Relaxed structures from a DFT study of interstitial H in amorphous In-Zn oxide (In:Zn = 1:2)

They can include metastable forms and reference structures, such as a clean host or a free molecule. Learned potentials proposed many of the starting structures, and made any amorphous part.

A periodic cell (HIn24O84Zn48, charge -1), relaxed in r2SCAN:
157
Lattice="12.6061 0 0 0 12.6061 0 0 0 12.6061" pbc="T T T"
O 4.816 4.566 0.03
Zn 4.905 8.252 0.216
O 12.591 8.415 0.228
Zn 4.194 12.536 0.255
Zn 1.208 11.841 0.419
Zn 11.766 6.697 0.538
In 8.108 9.97 0.51
O 10.256 10.264 0.523
O 9.552 5.003 0.565
Zn 8.084 3.785 0.94
O 12.526 4.952 0.867
In 11.832 1.491 0.98
O 4.2 1.812 1.08
O 6.098 9.507 1.113
Zn 2.474 2.724 1.19
In 8.637 6.763 1.471
Zn 8.731 0.624 1.551
O 1.212 1.25 1.656
O 1.872 7.174 1.736
O 7.533 2.17 1.838
O 7.161 5.358 1.859
O 0.772 10.711 1.897
In 5.056 5.042 2.036
O 4.789 7.167 2.011
Zn 0.731 8.77 2.038
Zn 11.33 10.942 2.049
Zn 1.402 5.334 2.131
O 7.879 11.49 2.053
O 4.131 11.912 2.114
O 10.64 0.159 2.172
O 10.688 2.76 2.168
Zn 5.908 11.192 2.243
O 10.658 6.774 2.257
O 2.923 4.226 2.402
In 11.018 4.696 2.496
O 8.21 8.414 2.748
Zn 2.53 11.117 2.808
Zn 4.362 1.18 2.895
Zn 3.177 7.55 3.115
In 6.183 8.329 3.096
Zn 8.615 10.269 3.529
Zn 1.27 1.071 3.609
Zn 11.025 8.069 3.607
O 10.642 9.994 3.62
Zn 10.672 1.475 3.668
O 5.287 3.832 3.693
O 0.169 4.952 3.675
O 3.1 9.433 3.663
In 6.941 2.433 3.816
O 0.427 8.301 3.969
O 6.127 10.29 3.972
O 3.007 1.822 4.213
O 5.647 0.839 4.29
O 1.532 11.832 4.418
O 8.951 1.565 4.517
O 2.767 6.208 4.547
O 12.341 1.68 4.641
In 3.282 3.977 4.598
Zn 0.782 6.529 4.748
O 10.312 4.375 4.891
O 5.387 7.796 4.994
Zn 4.484 9.664 5.119
In 1.485 9.777 5.105
Zn 6.169 11.784 5.229
In 12.335 3.725 5.444
O 10.628 7.71 5.457
O 8.758 10.663 5.464
Zn 9.142 0.017 5.639
O 7.266 3.321 5.678
Zn 9.233 3.081 5.848
Zn 9.724 6.02 5.784
In 10.661 9.896 5.818
In 3.642 0.743 5.903
Zn 0.111 12.531 5.888
O 1.729 3.667 6.107
O 4.334 11.409 6.088
In 3.846 6.851 6.245
O 4.361 4.653 6.4
O 7.917 6.483 6.388
O 2.886 8.841 6.38
O 7.342 0.003 6.529
In 6.419 5.051 6.484
O 0.099 5.89 6.455
O 0.036 10.408 6.477
Zn 6.753 8.062 6.624
O 10.856 12.483 6.55
O 1.761 0.536 6.891
O 6.308 9.832 7.031
In 6.917 1.824 7.347
Zn 11.498 7.28 7.311
Zn 7.846 10.865 7.326
O 4.764 1.706 7.409
O 11.895 2.818 7.448
O 5.56 6.823 7.588
Zn 1.189 2.226 7.721
O 9.026 2.446 7.686
O 10.2 5.814 7.801
O 10.51 9.122 7.766
Zn 10.59 1.232 7.945
In 1.431 5.108 7.86
Zn 4.708 10.457 7.866
O 2.818 6.624 8.127
O 6.502 3.83 8.239
Zn 2.172 8.556 8.201
In 4.392 3.598 8.449
Zn 10.982 4.193 8.542
Zn 8.6 6.604 8.459
Zn 2.229 12.21 8.533
O 0.32 7.964 8.643
H 8.798 11.249 8.554
In 12.199 9.966 8.656
O 2.347 3.482 8.793
O 7.995 8.283 9.109
O 3.93 9.056 9.13
Zn 9.191 9.742 9.221
O 1.522 10.497 9.178
O 4.088 11.779 9.201
In 4.623 7.122 9.416
O 1.38 1.067 9.504
O 7.113 1.302 9.51
O 12.586 4.915 9.489
Zn 5.199 0.645 9.73
In 7.91 3.395 9.688
O 10.742 0.575 9.802
O 4.567 5.132 9.995
Zn 0.051 6.81 10.129
O 9.909 3.74 10.171
O 7.951 5.678 10.203
O 4.444 2.343 10.314
O 10.887 9.998 10.323
Zn 2.532 2.235 10.436
Zn 12.529 0.84 10.593
In 3.145 10.365 10.623
Zn 7.585 7.688 10.848
Zn 7.557 0.127 11.077
Zn 10.141 2.071 11.051
Zn 9.65 5.433 11.242
O 8.242 10.921 11.205
Zn 6.168 5.299 11.301
O 1.659 6.133 11.286
O 11.067 6.784 11.265
O 5.726 7.299 11.293
In 0.337 4.315 11.504
Zn 3.267 4.966 11.456
In 10.277 11.683 11.467
O 11.964 2.484 11.727
O 7.198 3.518 11.705
O 5.758 0.365 11.8
Zn 10.826 8.763 11.901
O 2.68 11.961 11.87
O 2.159 3.372 11.954
O 3.251 8.904 12.081
O 9.162 0.836 12.178
In 5.47 2.485 12.19
O 12.157 12.416 12.21
Zn 1.837 7.685 12.425
O 8.685 8.035 12.393

A periodic cell (HIn24O84Zn48, charge -1), relaxed in HSE06:
157
Lattice="12.6061 0 0 0 12.6061 0 0 0 12.6061" pbc="T T T"
O 4.812 4.567 0.031
Zn 4.92 8.257 0.207
O -0.001 8.429 0.232
Zn 4.14 12.548 0.248
Zn 1.137 11.579 0.265
Zn 11.759 6.716 0.53
In 8.113 9.986 0.491
O 10.256 10.28 0.504
O 9.55 5.01 0.572
Zn 8.065 3.797 0.928
O 12.545 4.981 0.859
In 11.899 1.471 1.005
O 4.201 1.818 1.067
O 6.121 9.499 1.111
Zn 2.49 2.76 1.196
In 8.637 6.765 1.48
Zn 8.749 0.624 1.563
O 1.222 1.369 1.738
O 1.882 7.183 1.748
O 7.151 5.377 1.822
O 7.582 2.188 1.867
O 0.764 10.694 1.887
In 5.065 5.048 2.031
O 4.798 7.169 2.018
O 7.894 11.472 2.045
Zn 0.733 8.756 2.066
Zn 11.306 10.947 2.06
O 4.126 11.91 2.098
O 10.665 0.174 2.174
O 10.739 2.767 2.153
Zn 1.407 5.348 2.155
Zn 5.91 11.184 2.24
O 10.656 6.766 2.253
O 2.943 4.255 2.419
In 11.043 4.697 2.452
O 8.202 8.365 2.801
Zn 2.511 11.143 2.805
Zn 4.361 1.172 2.887
Zn 3.189 7.555 3.126
In 6.183 8.329 3.091
Zn 8.613 10.242 3.528
Zn 11.014 8.045 3.624
O 10.641 9.971 3.618
Zn 1.281 1.118 3.658
Zn 10.683 1.512 3.661
O 5.304 3.841 3.68
O 0.15 4.965 3.675
O 3.074 9.446 3.657
In 6.954 2.435 3.818
O 0.418 8.295 3.989
O 6.122 10.281 3.965
O 5.701 0.823 4.215
O 3.049 1.821 4.251
O 1.507 11.832 4.415
O 8.971 1.564 4.526
In 3.305 3.98 4.599
O 2.772 6.211 4.556
O 12.336 1.698 4.673
Zn 0.789 6.521 4.765
O 10.317 4.366 4.93
O 5.369 7.797 4.978
Zn 4.471 9.671 5.095
In 1.474 9.781 5.099
Zn 6.166 11.801 5.209
In 12.329 3.737 5.447
O 10.615 7.704 5.473
O 8.78 10.667 5.459
Zn 9.157 0.02 5.654
O 7.257 3.303 5.684
Zn 9.721 6.01 5.808
In 10.658 9.874 5.815
In 3.631 0.74 5.936
Zn 9.227 3.068 5.857
Zn 0.1 12.53 5.892
O 1.724 3.687 6.082
O 4.339 11.422 6.07
In 3.847 6.851 6.238
O 4.374 4.651 6.391
O 7.903 6.457 6.398
O 2.872 8.839 6.363
O 7.342 0.007 6.521
In 6.42 5.029 6.488
O 0.1 5.89 6.471
O 0.023 10.393 6.465
Zn 6.73 8.045 6.593
O 10.86 12.496 6.581
O 1.762 0.53 6.905
O 6.307 9.816 7.024
Zn 11.494 7.276 7.325
Zn 7.84 10.862 7.3
O 4.777 1.714 7.393
In 6.923 1.815 7.355
O 11.897 2.839 7.46
O 5.549 6.81 7.575
Zn 1.178 2.225 7.711
O 9.011 2.447 7.704
O 10.197 5.824 7.826
O 10.523 9.131 7.765
Zn 4.71 10.45 7.845
In 1.43 5.1 7.851
Zn 10.583 1.244 7.965
O 2.816 6.609 8.105
O 6.504 3.825 8.244
Zn 2.166 8.534 8.18
In 4.4 3.596 8.438
Zn 8.58 6.598 8.467
Zn 10.988 4.205 8.566
In 12.207 9.957 8.646
H 8.781 11.243 8.553
Zn 2.213 12.213 8.565
O 0.319 7.963 8.655
O 2.36 3.481 8.752
O 8.013 8.283 9.13
O 3.928 9.031 9.103
Zn 9.209 9.737 9.216
O 1.516 10.49 9.181
O 4.089 11.764 9.187
In 4.628 7.11 9.395
O 1.372 1.078 9.516
O 7.103 1.303 9.508
O 0.001 4.904 9.512
Zn 5.191 0.638 9.734
In 7.907 3.385 9.689
O 10.733 0.6 9.828
O 4.557 5.131 9.98
Zn 0.056 6.8 10.141
O 9.892 3.737 10.185
O 7.943 5.672 10.216
O 4.434 2.343 10.293
O 10.905 10.034 10.313
Zn 2.523 2.272 10.41
Zn 12.515 0.867 10.601
In 3.17 10.328 10.584
Zn 7.581 7.686 10.86
Zn 7.539 0.143 11.099
Zn 10.15 2.087 11.098
O 8.239 10.94 11.212
Zn 6.159 5.296 11.292
Zn 9.645 5.439 11.251
O 1.657 6.141 11.297
O 11.058 6.808 11.267
O 5.714 7.298 11.267
In 0.347 4.315 11.522
Zn 3.268 4.98 11.451
In 10.263 11.704 11.457
O 7.175 3.498 11.693
O 5.721 0.372 11.789
O 11.975 2.489 11.762
O 2.165 3.385 11.944
Zn 10.856 8.797 11.887
O 2.668 11.877 11.854
O 3.265 8.892 12.053
O 9.149 0.835 12.184
In 5.439 2.49 12.163
O 12.156 12.41 12.205
Zn 1.849 7.687 12.441
O 8.659 8.041 12.421

A periodic cell (HIn24O84Zn48, charge -1), relaxed in r2SCAN:
157
Lattice="12.6061 0 0 0 12.6061 0 0 0 12.6061" pbc="T T T"
O 4.739 4.361 0.109
O 0.141 8.449 0.105
Zn 4.931 8.246 0.315
Zn 4.229 12.449 0.282
Zn 11.933 6.718 0.428
In 8.113 9.999 0.389
O 10.27 10.296 0.486
Zn 1.254 11.902 0.474
O 9.571 4.97 0.621
O 12.534 4.942 0.831
In 11.918 1.6 0.979
Zn 8.088 3.786 0.959
O 4.269 1.706 1.158
Zn 2.572 2.675 1.21
O 6.946 5.495 1.197
O 6.199 9.435 1.217
Zn 8.782 0.64 1.552
O 1.283 1.188 1.664
In 8.655 6.697 1.671
O 1.853 7.098 1.755
O 7.59 2.178 1.88
O 0.79 10.684 1.898
In 5.017 5.037 2.041
O 10.833 7.053 2.035
Zn 0.775 8.737 1.965
Zn 11.379 11.013 2.002
O 7.916 11.455 1.975
O 10.674 0.219 2.14
Zn 1.352 5.237 2.145
O 4.782 7.162 2.13
O 4.166 11.834 2.151
O 10.896 2.836 2.251
Zn 5.959 11.155 2.275
In 10.892 4.853 2.439
O 2.913 4.173 2.483
Zn 2.545 11.052 2.817
Zn 4.498 1.066 2.964
Zn 3.123 7.506 3.151
In 6.137 8.34 3.233
O 8.206 8.187 3.252
Zn 8.657 10.207 3.4
O 9.099 5.453 3.468
O 10.682 10.05 3.55
Zn 1.406 1.035 3.606
Zn 11.124 8.14 3.56
Zn 10.768 1.507 3.658
O 5.397 3.936 3.739
O 0.05 4.93 3.695
O 3.088 9.387 3.702
In 7.031 2.509 3.86
O 0.454 8.246 3.995
O 6.077 10.309 4.027
O 3.141 1.756 4.266
O 5.818 0.834 4.359
O 1.548 11.772 4.436
O 9.044 1.722 4.502
O 12.465 1.64 4.621
O 2.799 6.17 4.607
In 3.365 3.944 4.654
Zn 0.829 6.445 4.705
Zn 8.949 6.799 4.811
In 1.447 9.732 5.131
O 5.365 7.862 5.162
Zn 4.419 9.702 5.162
O 8.699 10.834 5.232
Zn 6.313 11.755 5.339
H 10.549 4.094 5.384
Zn 9.125 0.145 5.547
In 12.436 3.628 5.463
O 10.461 7.95 5.461
O 7.364 3.379 5.737
In 10.621 10.151 5.726
Zn 0.184 12.566 5.846
Zn 9.327 3.186 5.885
In 3.74 0.706 5.99
O 1.815 3.59 6.141
O 4.461 11.382 6.183
In 3.816 6.862 6.335
O 0.122 5.718 6.39
O 2.82 8.842 6.438
O 10.888 12.538 6.384
O 4.397 4.647 6.457
In 6.446 5.086 6.538
O 7.924 6.58 6.469
O 12.568 10.389 6.487
O 7.5 12.584 6.696
Zn 6.681 8.101 6.833
O 1.829 0.459 6.906
Zn 11.367 7.009 6.878
Zn 8.135 10.772 7.228
O 6.486 9.89 7.296
In 7.037 1.846 7.402
O 4.864 1.669 7.48
O 11.997 2.74 7.51
O 9.147 2.466 7.696
O 5.518 6.799 7.699
Zn 1.276 2.149 7.771
O 9.911 10.153 7.802
Zn 10.658 1.184 7.9
In 1.425 5.047 7.923
Zn 4.787 10.406 7.982
O 10.37 5.95 8.207
O 2.707 6.647 8.178
Zn 2.007 8.539 8.237
O 6.551 3.828 8.251
O 12.527 8 8.307
In 4.438 3.57 8.512
Zn 8.616 6.591 8.504
Zn 2.196 12.06 8.537
Zn 10.945 4.06 8.552
In 12.007 10.019 8.565
O 2.38 3.431 8.846
O 8 8.236 9.245
O 3.893 8.991 9.181
O 1.431 10.346 9.164
O 4.059 11.722 9.241
O 1.421 0.957 9.504
O 7.133 1.321 9.537
O 12.568 4.905 9.484
In 4.548 7.044 9.542
Zn 11.781 6.728 9.569
Zn 9.084 9.71 9.586
Zn 5.215 0.596 9.677
O 10.786 0.538 9.779
In 7.842 3.479 9.8
O 4.639 5.054 10.04
O 9.871 3.729 10.201
O 4.47 2.257 10.346
O 7.944 5.662 10.299
O 10.929 9.953 10.353
Zn 2.567 2.106 10.474
Zn 12.56 0.91 10.605
In 3.095 10.294 10.662
Zn 10.153 2.059 11.036
Zn 7.566 7.568 10.98
O 8.316 10.916 11.041
Zn 7.6 0.165 11.063
Zn 9.632 5.402 11.339
O 1.861 6.001 11.331
O 10.958 6.837 11.277
O 5.676 7.26 11.395
In 0.443 4.373 11.469
Zn 3.338 4.808 11.469
In 10.385 11.711 11.459
O 11.975 2.533 11.686
O 5.806 0.254 11.821
O 7.203 3.422 11.781
Zn 6.246 5.339 11.764
O 2.703 11.932 11.883
O 2.149 3.219 11.98
Zn 10.938 8.78 11.972
O 9.182 0.794 12.157
In 5.49 2.372 12.219
O 3.28 8.919 12.197
O 12.208 12.477 12.237
Zn 1.929 7.574 12.37
O 8.603 8.016 12.559

A periodic cell (HIn24O84Zn48, charge -1), relaxed in HSE06:
157
Lattice="12.6061 0 0 0 12.6061 0 0 0 12.6061" pbc="T T T"
O 4.735 4.374 0.106
O 0.162 8.434 0.124
Zn 4.947 8.251 0.302
Zn 4.215 12.453 0.277
Zn 11.888 6.727 0.432
In 8.13 9.985 0.392
O 10.283 10.296 0.465
Zn 1.238 11.877 0.451
O 9.569 4.976 0.624
O 12.534 4.965 0.829
In 11.937 1.598 0.985
Zn 8.085 3.782 0.954
O 4.272 1.713 1.137
Zn 2.575 2.679 1.204
O 6.944 5.479 1.21
O 6.2 9.439 1.219
Zn 8.789 0.628 1.561
O 1.288 1.195 1.672
In 8.648 6.683 1.685
O 1.87 7.102 1.772
O 7.636 2.186 1.907
O 0.795 10.683 1.898
In 5.019 5.027 2.04
O 10.818 7.047 2.049
Zn 0.795 8.736 1.982
Zn 11.369 11.015 2.011
O 7.934 11.43 1.965
O 10.691 0.231 2.139
O 4.8 7.147 2.139
O 4.172 11.841 2.145
O 10.939 2.849 2.243
Zn 1.347 5.248 2.154
Zn 5.966 11.149 2.28
In 10.893 4.855 2.438
O 2.907 4.171 2.489
Zn 2.55 11.056 2.822
Zn 4.5 1.075 2.952
Zn 3.145 7.501 3.161
In 6.132 8.344 3.224
O 8.186 8.165 3.264
Zn 8.648 10.19 3.414
O 9.107 5.442 3.466
Zn 1.41 1.045 3.617
Zn 10.775 1.534 3.65
Zn 11.126 8.133 3.571
O 10.677 10.039 3.553
O 5.389 3.907 3.713
O 0.038 4.941 3.7
O 3.08 9.39 3.703
In 7.049 2.508 3.863
O 0.455 8.245 4.006
O 6.089 10.3 4.029
O 5.872 0.821 4.279
O 3.16 1.741 4.284
O 1.54 11.765 4.443
O 9.063 1.72 4.514
O 12.47 1.652 4.627
In 3.376 3.939 4.65
O 2.807 6.167 4.612
Zn 0.84 6.439 4.715
Zn 8.939 6.784 4.814
O 5.349 7.864 5.148
In 1.443 9.73 5.127
Zn 4.417 9.708 5.154
O 8.719 10.838 5.236
Zn 6.301 11.787 5.316
H 10.566 4.099 5.399
In 12.442 3.636 5.46
O 10.454 7.936 5.466
Zn 9.144 0.15 5.572
O 7.358 3.376 5.735
In 10.613 10.124 5.726
Zn 0.178 12.568 5.84
Zn 9.323 3.179 5.89
In 3.712 0.7 6.011
O 1.816 3.605 6.115
O 4.466 11.397 6.17
In 3.814 6.858 6.328
O 4.411 4.649 6.438
O 0.126 5.717 6.4
O 2.812 8.841 6.424
O 10.9 12.542 6.411
In 6.447 5.07 6.549
O 7.908 6.562 6.471
O 12.551 10.361 6.472
O 7.496 12.59 6.685
Zn 6.652 8.09 6.801
O 1.821 0.453 6.921
Zn 11.366 7.001 6.89
Zn 8.122 10.768 7.201
O 6.487 9.869 7.315
O 4.868 1.69 7.438
In 7.038 1.841 7.41
O 11.996 2.76 7.512
O 9.133 2.459 7.696
O 5.506 6.792 7.688
Zn 1.261 2.147 7.766
O 9.91 10.15 7.796
Zn 10.653 1.196 7.913
In 1.419 5.045 7.922
Zn 4.792 10.404 7.982
O 10.366 5.954 8.222
O 2.699 6.637 8.151
Zn 2.007 8.532 8.223
O 6.553 3.82 8.254
O 12.521 8.001 8.319
In 4.438 3.566 8.488
Zn 8.609 6.597 8.511
In 12.008 10.011 8.543
Zn 10.947 4.068 8.571
Zn 2.185 12.068 8.569
O 2.384 3.43 8.806
O 3.884 8.973 9.176
O 1.423 10.341 9.159
O 4.058 11.71 9.242
O 8.034 8.24 9.274
O 1.409 0.97 9.514
O 7.129 1.321 9.536
O 12.579 4.902 9.502
In 4.549 7.035 9.526
Zn 11.779 6.718 9.578
Zn 9.099 9.728 9.59
Zn 5.213 0.579 9.714
O 10.777 0.559 9.796
In 7.826 3.481 9.81
O 4.606 5.051 10.002
O 9.847 3.73 10.205
O 4.462 2.26 10.32
O 7.929 5.655 10.311
O 10.954 10.006 10.335
Zn 2.558 2.144 10.445
Zn 12.546 0.926 10.61
In 3.091 10.27 10.648
Zn 7.556 7.57 10.986
Zn 7.598 0.173 11.078
Zn 10.159 2.073 11.054
O 8.323 10.92 11.057
Zn 9.623 5.418 11.343
O 1.854 5.999 11.341
O 10.94 6.876 11.277
O 5.663 7.245 11.376
In 0.451 4.381 11.489
Zn 3.339 4.817 11.453
In 10.376 11.732 11.466
O 11.979 2.545 11.706
O 5.79 0.272 11.805
O 7.184 3.408 11.779
Zn 6.258 5.347 11.79
Zn 11.038 8.841 11.932
O 2.706 11.882 11.885
O 2.148 3.226 11.972
O 9.18 0.798 12.162
In 5.457 2.388 12.189
O 3.294 8.9 12.169
O 12.201 12.486 12.239
Zn 1.942 7.562 12.39
O 8.533 7.997 12.603
